Relaxed structures from a DFT study of SiH(NMe2)3 adsorbed on α-cristobalite SiO2(101) with 4.9 Si-CH3 per nm²

They can include metastable forms and reference structures, such as a clean host or a free molecule. Learned potentials proposed many of the starting structures, and made any amorphous part.

A slab (C14H51N3O56Si33), relaxed in r2SCAN+rVV10 with the first 40 atoms held:
157
Lattice="12.8567 0 0 -2.0524 12.6918 0 0 0 30" pbc="T T F"
H 7.08 2.814 5
H 3.353 5.987 5
H -0.375 9.16 5
H 8.755 12.333 5
H 1.73 0.184 5.474
H 10.859 3.357 5.474
H 7.132 6.53 5.474
H 3.405 9.703 5.474
O 5.86 1.102 6.332
O 2.133 4.275 6.332
O 11.262 7.448 6.332
O 7.535 10.621 6.332
Si 6.589 2.542 6.355
Si 2.862 5.715 6.355
Si -0.866 8.888 6.355
Si 8.264 12.061 6.355
Si 2.254 0.294 6.843
O 9.267 0.518 6.773
Si 11.383 3.467 6.843
O 5.539 3.691 6.773
Si 7.656 6.64 6.843
O 1.812 6.864 6.773
Si 3.929 9.813 6.843
O 10.941 10.037 6.773
O 0 2.816 6.898
O 9.129 5.989 6.898
O 5.402 9.162 6.898
O 1.675 12.335 6.898
Si 5.232 0.017 7.345
O 2.383 1.84 7.29
Si 1.505 3.19 7.345
O 11.512 5.013 7.29
Si 10.634 6.363 7.345
O 7.785 8.186 7.29
Si 6.907 9.536 7.345
O 4.058 11.358 7.29
O 7.806 2.577 7.414
O 4.078 5.75 7.414
O 0.351 8.923 7.414
O 9.48 12.096 7.414
Si 9.103 1.719 7.84
Si 5.375 4.893 7.844
Si 1.649 8.066 7.84
Si 10.777 11.239 7.84
O 10.408 2.672 7.866
O 6.682 5.844 7.865
O 2.953 9.019 7.865
O -0.774 12.191 7.865
O 5.277 0.629 8.842
O 1.553 3.801 8.842
O 10.677 6.981 8.841
O 6.945 10.162 8.839
O 8.89 1.115 9.318
O 5.163 4.308 9.331
O 1.439 7.464 9.32
O 10.56 10.637 9.318
Si 4.743 0.351 10.339
Si 1.018 3.522 10.338
O 9.407 5.255 10.339
Si 10.146 6.69 10.336
O 5.686 8.419 10.319
Si 6.416 9.859 10.333
O 0.269 2.092 10.359
O 1.937 11.616 10.361
O 11.009 0.58 10.816
Si 9.542 1.254 10.787
O 3.71 1.515 10.763
O 7.276 3.767 10.826
Si 5.81 4.444 10.804
O -0.02 4.684 10.757
O 3.553 6.936 10.827
Si 2.088 7.61 10.79
O 9.103 7.84 10.777
O -0.179 10.097 10.808
Si -1.643 10.777 10.786
O 5.369 10.999 10.795
O 9.687 2.803 11.233
O 2.235 9.16 11.232
O -1.488 12.326 11.23
Si 12.497 0.968 11.344
Si 8.773 4.143 11.336
O 5.955 5.987 11.272
Si 5.044 7.334 11.344
Si 1.306 10.489 11.342
O 5.958 0.376 11.409
O 2.227 3.553 11.415
O 11.356 6.723 11.412
O 7.63 9.89 11.406
O 8.579 0.487 11.828
O 4.846 3.674 11.845
Si -0.181 5.878 11.847
O 1.115 6.854 11.831
O 10.248 10.018 11.832
Si 3.543 2.706 11.858
Si 8.947 9.049 11.852
Si 5.218 12.22 11.859
C 12.419 1.542 13.096
C 8.705 4.746 13.076
C 4.97 8.019 13.052
H 4.215 8.807 13.072
C 1.207 11.062 13.093
H 11.599 2.254 13.213
H 7.932 5.513 13.153
H 0.383 11.769 13.2
H 0.481 2.035 13.418
H 9.644 5.185 13.412
H 5.917 8.462 13.364
H 2.118 11.557 13.431
H 2.591 1.283 13.633
C 3.367 2.045 13.567
C -0.335 5.221 13.557
C 8.781 8.432 13.581
C 5.048 11.638 13.599
H 11.701 4.512 13.661
H 7.965 7.718 13.692
H 4.216 10.95 13.739
H 12.229 0.698 13.763
H 8.44 3.933 13.756
H 0.592 4.705 13.816
H 4.686 7.264 13.788
H 1.01 10.216 13.755
H 4.31 1.59 13.883
H 9.705 7.935 13.884
H 5.962 11.127 13.909
H 5.397 4.826 14.187
H 2.966 5.286 14.161
H 2.115 7.59 14.152
H 3.123 2.845 14.271
H -0.476 6.027 14.282
H 8.604 9.262 14.268
H 4.901 12.493 14.263
H 6.537 5.979 14.902
C 5.781 5.216 15.132
H 0.731 8.122 15.11
C 1.792 7.842 15.163
H 2.352 8.729 15.495
Si 3.056 5.451 15.64
H 6.3 4.395 15.653
N 4.715 5.786 15.923
H 1.033 2.709 16.044
N 1.978 6.714 16.052
H 0.525 4.399 16.222
H 3.432 2.147 16.621
C 1.191 3.634 16.619
N 2.568 4.08 16.556
H 4.517 3.486 17.034
H 5.909 7.173 16.956
C 3.494 3.123 17.123
C 5.168 6.387 17.157
H 0.351 7.094 17.333
C 1.437 6.933 17.375
H 0.894 3.428 17.656
H 4.33 6.844 17.687
H 5.639 5.656 17.833
H 1.878 7.817 17.858
H 1.63 6.066 18.009
H 3.28 2.958 18.188

A slab (C14H51N3O56Si33), relaxed in r2SCAN+rVV10 with the first 40 atoms held:
157
Lattice="12.8567 0 0 -2.0524 12.6918 0 0 0 30" pbc="T T F"
H 7.08 2.814 5
H 3.353 5.987 5
H -0.375 9.16 5
H 8.755 12.333 5
H 1.73 0.184 5.474
H 10.859 3.357 5.474
H 7.132 6.53 5.474
H 3.405 9.703 5.474
O 5.86 1.102 6.332
O 2.133 4.275 6.332
O 11.262 7.448 6.332
O 7.535 10.621 6.332
Si 6.589 2.542 6.355
Si 2.862 5.715 6.355
Si -0.866 8.888 6.355
Si 8.264 12.061 6.355
Si 2.254 0.294 6.843
O 9.267 0.518 6.773
Si 11.383 3.467 6.843
O 5.539 3.691 6.773
Si 7.656 6.64 6.843
O 1.812 6.864 6.773
Si 3.929 9.813 6.843
O 10.941 10.037 6.773
O 0 2.816 6.898
O 9.129 5.989 6.898
O 5.402 9.162 6.898
O 1.675 12.335 6.898
Si 5.232 0.017 7.345
O 2.383 1.84 7.29
Si 1.505 3.19 7.345
O 11.512 5.013 7.29
Si 10.634 6.363 7.345
O 7.785 8.186 7.29
Si 6.907 9.536 7.345
O 4.058 11.358 7.29
O 7.806 2.577 7.414
O 4.078 5.75 7.414
O 0.351 8.923 7.414
O 9.48 12.096 7.414
Si 9.102 1.72 7.84
Si 5.376 4.893 7.841
Si 1.649 8.067 7.84
Si 10.778 11.239 7.843
O 10.408 2.671 7.866
O 6.68 5.846 7.865
O 2.955 9.018 7.865
O -0.774 12.192 7.865
O 5.275 0.641 8.84
O 1.551 3.8 8.843
O 10.681 6.974 8.845
O 6.948 10.149 8.842
O 8.881 1.118 9.318
O 5.165 4.293 9.321
O 1.433 7.473 9.32
O 10.572 10.642 9.326
Si 4.748 0.33 10.334
O 0.282 2.069 10.349
Si 1.019 3.505 10.336
O 9.402 5.251 10.341
Si 10.153 6.68 10.342
Si 6.425 9.858 10.34
O 1.971 11.579 10.309
O 5.687 8.423 10.359
O 11.003 0.576 10.796
Si 9.539 1.255 10.784
O 3.697 1.466 10.799
O 7.281 3.751 10.819
Si 5.814 4.425 10.791
O -0.028 4.654 10.767
O 3.554 6.927 10.803
Si 2.086 7.599 10.789
O 9.111 7.832 10.783
O -0.167 10.108 10.827
Si -1.637 10.774 10.799
O 5.382 11.007 10.782
O 9.692 2.802 11.233
O 5.958 5.972 11.248
Si 12.485 0.964 11.34
Si 8.772 4.139 11.338
Si 5.039 7.31 11.344
O 2.23 9.142 11.262
Si 1.329 10.494 11.335
O -1.503 12.319 11.262
O 5.959 0.36 11.41
O 2.233 3.536 11.408
O 11.36 6.697 11.421
O 7.645 9.897 11.402
O 8.577 0.494 11.832
O 4.851 3.652 11.827
O 1.127 6.821 11.822
O 10.257 10.001 11.838
Si 3.546 2.69 11.86
Si -0.175 5.853 11.855
Si 8.95 9.039 11.857
Si 5.226 12.214 11.857
C 1.277 11.183 13.039
H 0.591 12.032 13.037
C 12.357 1.571 13.076
H 11.635 2.388 13.119
C 8.701 4.737 13.083
C 4.933 7.9 13.09
H 7.892 5.463 13.188
H 4.093 8.591 13.188
H 9.626 5.224 13.395
H 5.833 8.421 13.418
H 2.251 11.545 13.372
H 0.446 1.937 13.476
C 3.377 2.112 13.601
C -0.287 5.211 13.576
C 8.739 8.431 13.581
C 5.075 11.595 13.586
H 11.995 0.771 13.726
H 2.536 1.435 13.746
H 7.888 7.757 13.679
H 4.295 10.843 13.699
H 8.502 3.907 13.764
H 0.594 4.596 13.78
H 11.685 4.599 13.755
H 4.756 7.06 13.766
H 0.905 10.464 13.771
H 4.285 1.589 13.908
H 9.634 7.899 13.911
H 6.022 11.143 13.89
H 1.474 8.165 14.122
H -0.944 8.564 14.14
H 11.026 10.872 14.154
H 3.243 2.969 14.266
H -0.284 6.039 14.287
H 8.587 9.273 14.261
H 4.863 12.417 14.273
H -0.945 12.223 14.882
H 2.195 6.836 15.027
C 1.773 7.845 15.122
C -1.532 11.323 15.104
H 2.575 8.511 15.473
Si -0.797 8.694 15.617
H 10.412 11.653 15.627
N -0.754 10.389 15.886
H 9.705 6.253 16.029
N 0.635 7.844 16.018
H 11.45 6.014 16.242
C 10.582 6.557 16.619
N 10.807 7.986 16.557
H 8.758 8.517 16.622
H 0.385 11.823 16.914
H 9.898 9.812 17.031
C 9.711 8.743 17.122
C -0.241 10.945 17.118
H 1.267 6.273 17.269
C 0.944 7.321 17.33
H 0.374 10.208 17.638
H 10.406 6.235 17.655
H 1.756 7.884 17.813
H -1.043 11.263 17.803
H 0.065 7.372 17.973
H 9.583 8.508 18.188

A slab (C14H51N3O56Si33), relaxed in r2SCAN+rVV10 with the first 40 atoms held:
157
Lattice="12.8567 0 0 -2.0524 12.6918 0 0 0 30" pbc="T T F"
H 7.08 2.814 5
H 3.353 5.987 5
H -0.375 9.16 5
H 8.755 12.333 5
H 1.73 0.184 5.474
H 10.859 3.357 5.474
H 7.132 6.53 5.474
H 3.405 9.703 5.474
O 5.86 1.102 6.332
O 2.133 4.275 6.332
O 11.262 7.448 6.332
O 7.535 10.621 6.332
Si 6.589 2.542 6.355
Si 2.862 5.715 6.355
Si -0.866 8.888 6.355
Si 8.264 12.061 6.355
Si 2.254 0.294 6.843
O 9.267 0.518 6.773
Si 11.383 3.467 6.843
O 5.539 3.691 6.773
Si 7.656 6.64 6.843
O 1.812 6.864 6.773
Si 3.929 9.813 6.843
O 10.941 10.037 6.773
O 0 2.816 6.898
O 9.129 5.989 6.898
O 5.402 9.162 6.898
O 1.675 12.335 6.898
Si 5.232 0.017 7.345
O 2.383 1.84 7.29
Si 1.505 3.19 7.345
O 11.512 5.013 7.29
Si 10.634 6.363 7.345
O 7.785 8.186 7.29
Si 6.907 9.536 7.345
O 4.058 11.358 7.29
O 7.806 2.577 7.414
O 4.078 5.75 7.414
O 0.351 8.923 7.414
O 9.48 12.096 7.414
Si 9.103 1.721 7.84
Si 5.376 4.892 7.843
Si 1.648 8.066 7.84
Si 10.778 11.239 7.841
O 10.409 2.672 7.866
O 6.68 5.846 7.865
O 2.954 9.017 7.865
O -0.774 12.192 7.865
O 5.28 0.628 8.845
O 1.545 3.804 8.841
O 10.677 6.988 8.84
O 6.953 10.145 8.843
O 8.887 1.126 9.321
O 5.17 4.295 9.326
O 1.427 7.465 9.318
O 10.567 10.639 9.321
Si 4.751 0.336 10.342
Si 1.022 3.514 10.339
O 9.424 5.235 10.308
Si 10.149 6.677 10.333
Si 6.421 9.853 10.337
O 1.948 11.599 10.344
O 0.285 2.079 10.361
O 5.682 8.418 10.353
O 11.009 0.582 10.802
Si 9.541 1.254 10.789
O 3.71 1.489 10.78
O 7.287 3.763 10.829
Si 5.818 4.428 10.799
O -0.021 4.663 10.78
O 3.548 6.922 10.797
Si 2.084 7.602 10.784
O 9.099 7.814 10.798
O -0.173 10.098 10.82
Si -1.639 10.772 10.791
O 5.375 11.004 10.764
O 2.238 9.15 11.233
O -1.496 12.319 11.248
Si 12.493 0.964 11.344
O 9.685 2.797 11.26
Si 8.784 4.149 11.335
O 5.953 5.974 11.259
Si 5.03 7.31 11.342
Si 1.318 10.486 11.341
O 5.959 0.355 11.421
O 2.243 3.554 11.4
O 11.36 6.707 11.411
O 7.635 9.885 11.408
O 8.582 0.477 11.824
O 4.854 3.657 11.839
O 1.122 6.842 11.832
O 10.254 9.999 11.828
Si 3.547 2.696 11.855
Si -0.177 5.87 11.857
Si 8.948 9.037 11.859
Si 5.227 12.201 11.855
C 8.739 4.837 13.04
H 8.049 5.684 13.042
C 12.384 1.551 13.091
C 4.905 7.907 13.081
H 4.173 8.716 13.133
C 1.248 11.082 13.086
H 11.541 2.238 13.191
H 0.424 11.79 13.198
H 0.425 2.076 13.421
H 9.712 5.204 13.366
H 2.164 11.589 13.392
H 5.848 8.283 13.477
C 3.332 2.085 13.578
C -0.328 5.248 13.584
C 8.777 8.459 13.6
C 5.111 11.553 13.572
H 2.488 1.401 13.668
H 11.751 4.494 13.695
H 4.558 7.099 13.73
H 7.938 7.779 13.743
H 4.228 10.94 13.745
H 12.212 0.709 13.765
H 8.375 4.117 13.776
H 1.071 10.248 13.769
H 5.992 10.939 13.777
H 4.23 1.562 13.913
H 0.62 4.798 13.888
H 9.686 7.937 13.909
H 8.927 1.786 14.125
H 6.507 2.179 14.139
H 5.644 4.494 14.154
H 3.165 2.925 14.257
H -0.543 6.068 14.273
H 8.64 9.315 14.265
H 5.111 12.378 14.288
H 6.528 5.836 14.899
H 9.652 0.456 15.026
C 9.225 1.463 15.124
C 5.934 4.937 15.109
H 10.024 2.13 15.48
Si 6.652 2.301 15.619
H 5.017 5.27 15.625
N 6.698 3.995 15.895
N 8.085 1.453 16.018
H 2.263 12.535 16.015
H 4.006 12.311 16.258
C 5.181 0.157 16.618
N 5.396 1.588 16.552
H 3.342 2.1 16.588
H 4.465 3.41 16.995
H 7.82 5.422 16.952
C 4.287 2.34 17.097
C 7.191 4.542 17.14
C 8.393 0.924 17.328
H 6.668 12.569 17.262
H 7.797 3.802 17.665
H 2.938 12.531 17.652
H 9.203 1.487 17.816
H 6.378 4.856 17.813
H 7.513 0.968 17.97
H 4.15 2.117 18.163

A slab (C14H51N3O56Si33), relaxed in r2SCAN+rVV10 with the first 40 atoms held:
157
Lattice="12.8567 0 0 -2.0524 12.6918 0 0 0 30" pbc="T T F"
H 7.08 2.814 5
H 3.353 5.987 5
H -0.375 9.16 5
H 8.755 12.333 5
H 1.73 0.184 5.474
H 10.859 3.357 5.474
H 7.132 6.53 5.474
H 3.405 9.703 5.474
O 5.86 1.102 6.332
O 2.133 4.275 6.332
O 11.262 7.448 6.332
O 7.535 10.621 6.332
Si 6.589 2.542 6.355
Si 2.862 5.715 6.355
Si -0.866 8.888 6.355
Si 8.264 12.061 6.355
Si 2.254 0.294 6.843
O 9.267 0.518 6.773
Si 11.383 3.467 6.843
O 5.539 3.691 6.773
Si 7.656 6.64 6.843
O 1.812 6.864 6.773
Si 3.929 9.813 6.843
O 10.941 10.037 6.773
O 0 2.816 6.898
O 9.129 5.989 6.898
O 5.402 9.162 6.898
O 1.675 12.335 6.898
Si 5.232 0.017 7.345
O 2.383 1.84 7.29
Si 1.505 3.19 7.345
O 11.512 5.013 7.29
Si 10.634 6.363 7.345
O 7.785 8.186 7.29
Si 6.907 9.536 7.345
O 4.058 11.358 7.29
O 7.806 2.577 7.414
O 4.078 5.75 7.414
O 0.351 8.923 7.414
O 9.48 12.096 7.414
Si 9.105 1.72 7.844
Si 5.375 4.892 7.841
Si 1.648 8.066 7.84
Si 10.777 11.239 7.84
O 10.409 2.673 7.865
O 6.68 5.845 7.866
O 2.954 9.018 7.865
O -0.773 12.191 7.865
O 5.275 0.624 8.845
O 1.547 3.81 8.84
O 10.67 6.989 8.839
O 6.956 10.142 8.844
O 8.905 1.129 9.33
O 5.158 4.289 9.32
O 1.428 7.469 9.319
O 10.558 10.645 9.321
Si 4.727 0.354 10.339
O 0.247 2.1 10.332
Si 1 3.528 10.331
O 9.376 5.272 10.321
Si 10.125 6.702 10.33
Si 6.402 9.873 10.334
O 5.644 8.45 10.362
O 1.914 11.623 10.36
O 5.364 11.045 10.728
Si 9.528 1.28 10.813
O 3.697 1.525 10.752
O 7.261 3.761 10.837
Si 5.798 4.441 10.793
O -0.036 4.688 10.761
O 3.531 6.933 10.827
Si 2.069 7.617 10.792
O 9.09 7.862 10.775
O -0.197 10.105 10.831
Si -1.657 10.794 10.793
O 10.992 0.603 10.882
O 5.95 5.994 11.221
O 2.222 9.168 11.232
O -1.499 12.344 11.232
O 9.668 2.831 11.254
Si 8.752 4.172 11.341
Si 5.021 7.321 11.346
Si 1.293 10.498 11.35
O 5.928 0.377 11.427
Si 12.498 0.994 11.356
O 2.205 3.554 11.414
O 11.332 6.723 11.41
O 7.602 9.902 11.423
O 8.542 0.509 11.833
Si 3.528 2.714 11.847
O 4.822 3.694 11.839
Si -0.201 5.886 11.847
O 1.093 6.865 11.832
O 10.222 10.045 11.834
Si 5.2 12.218 11.84
Si 8.929 9.065 11.857
C 12.492 1.621 13.09
C 8.676 4.849 13.053
H 7.917 5.634 13.079
C 4.943 7.876 13.103
C 1.209 11.075 13.102
H 11.667 2.324 13.219
H 4.151 8.617 13.224
H 0.348 11.735 13.227
H 0.558 2.142 13.345
H 9.621 5.286 13.376
H 5.875 8.323 13.449
H 2.098 11.627 13.41
C 5.052 11.507 13.532
C 3.366 2.055 13.558
C -0.356 5.262 13.571
C 8.783 8.453 13.589
H 2.551 1.337 13.651
H 11.683 4.551 13.702
H 7.962 7.752 13.727
H 5.902 10.847 13.712
H 4.144 10.917 13.65
H 12.346 0.808 13.804
H 4.291 1.547 13.836
H 8.392 4.082 13.774
H 4.71 7.027 13.75
H 1.081 10.225 13.776
H 7.125 2.065 13.944
H 0.572 4.762 13.859
H 9.708 7.947 13.875
H 9.482 1.913 13.998
H 8.003 12.318 14.051
H 3.198 2.862 14.275
H -0.512 6.095 14.26
H 8.636 9.292 14.272
H 5.065 12.282 14.3
H 6.191 3.205 14.923
C 6.771 2.272 14.957
H 9.273 11.632 15.083
C 8.252 12.042 15.078
H 6.075 1.47 15.245
H 7.575 11.231 15.384
Si 9.506 1.99 15.478
N 7.878 2.373 15.88
N 10.199 0.493 15.956
H -0.372 3.771 16.016
H 10.58 5.293 15.957
N 10.463 3.203 16.232
H 8.951 4.654 16.22
H 12.207 2.041 16.272
C 9.995 4.546 16.509
C 11.868 3.038 16.551
C 7.45 2.608 17.243
C 10.48 0.17 17.338
H 6.87 3.538 17.323
H 9.444 12.459 17.453
H 6.815 1.792 17.617
H 12.05 3.178 17.626
H 10.086 4.785 17.578
H 7.731 12.108 17.731
H 8.314 2.697 17.904
H 10.403 1.062 17.962
